Relaxed surfaces of Li2ZnPbO4 (I-4)

Miller indices refer to the conventional cell with roughly a = 4.6 Å, c = 9.4 Å. A slab's termination, or an adsorbate's site, needn't be the most stable one. Unless it was free, the lattice is the bulk crystal's, which may come from another functional.

A (100) slab (10 Li, 20 O, 5 Pb and 5 Zn atoms), relaxed in r2SCAN+rVV10:
40
Lattice="4.5511 0 0 0 9.3559 0 0 0 25.9093" pbc="T T F"
O 1.249 1.51 7.3
O 3.443 7.874 7.25
Pb 2.315 9.297 8.014
Li 2.29 4.666 8.506
Li 4.411 7.167 8.575
Zn 0.218 2.05 8.739
O 3.365 1.159 9.545
O 1.147 3.573 9.491
O 3.348 5.838 9.501
O 1.13 8.202 9.489
Zn 2.252 7.124 10.596
Li 4.538 9.316 10.601
Li 2.305 2.291 10.672
Pb 4.54 4.725 10.794
O 1.077 1.199 11.751
O 3.473 8.138 11.757
O 3.35 3.459 11.91
O 1.232 5.959 11.879
Zn 0 2.288 12.955
Li 2.276 4.713 12.955
Li 0 7.073 12.955
Pb 2.276 9.342 12.955
O 1.201 3.459 13.999
O 3.319 5.959 14.031
O 3.474 1.199 14.158
O 1.078 8.138 14.153
Pb 0.011 4.725 15.115
Li 2.246 2.291 15.237
Zn 2.299 7.124 15.313
Li 0.013 9.316 15.309
O 1.186 1.159 16.364
O 3.404 3.573 16.418
O 1.203 5.838 16.408
O 3.421 8.202 16.42
Zn 4.333 2.05 17.17
Li 0.14 7.167 17.334
Li 2.261 4.666 17.403
Pb 2.236 9.297 17.895
O 3.303 1.51 18.61
O 1.109 7.874 18.659

A (100) slab (16 Li, 32 O, 8 Pb and 8 Zn atoms), relaxed in r2SCAN+rVV10 with the first 20 atoms held:
64
Lattice="4.5511 0 0 0 9.3559 0 0 0 32.7359" pbc="T T F"
O 1.19 3.466 14.037
O 3.358 5.89 14.04
O 3.469 1.212 14.145
O 1.086 8.144 14.148
Li 0 0 15.23
Li 2.276 2.339 15.23
Pb 0 4.678 15.23
Zn 2.276 7.017 15.23
O 1.082 1.212 16.316
O 3.465 8.144 16.312
O 3.361 3.466 16.424
O 1.194 5.89 16.42
Pb 2.276 0 17.506
Zn 0 2.339 17.506
Li 2.276 4.678 17.506
Li 0 7.017 17.506
O 1.19 3.466 18.588
O 3.358 5.89 18.591
O 3.469 1.212 18.696
O 1.086 8.144 18.699
O 1.242 1.507 7.314
O 3.444 7.874 7.263
Pb 2.313 9.296 8.022
Li 2.294 4.659 8.524
Li 4.416 7.164 8.582
Zn 0.216 2.048 8.757
O 1.144 3.573 9.503
O 3.357 5.831 9.508
O 1.134 8.198 9.501
O 3.364 1.15 9.558
Zn 2.259 7.114 10.598
Li 4.538 9.309 10.606
Li 2.302 2.293 10.671
Pb 4.541 4.725 10.813
O 1.067 1.208 11.754
O 3.483 8.12 11.768
O 3.344 3.447 11.906
O 1.249 5.951 11.887
Pb 2.28 9.349 12.932
Zn 0.01 2.315 12.969
Li 2.275 4.687 12.981
Li 0.008 7.04 12.975
Li 0 0.009 19.755
Li 2.267 2.363 19.761
Pb 4.547 4.671 19.804
Zn 2.265 6.993 19.767
O 1.026 1.273 20.849
O 3.483 8.125 20.83
O 3.343 3.443 20.968
O 1.208 5.886 20.982
Pb 2.285 0.047 21.923
Zn 0.017 2.436 22.138
Li 2.288 4.631 22.13
Li 4.524 6.971 22.065
O 3.469 1.153 23.228
O 1.141 3.52 23.235
O 3.463 5.828 23.178
O 1.132 8.251 23.233
Zn 2.06 6.726 23.979
Li 2.41 2.486 24.153
Li 4.532 9.337 24.212
Pb 4.513 4.618 24.714
O 1.033 6.185 25.422
O 3.383 3.196 25.473
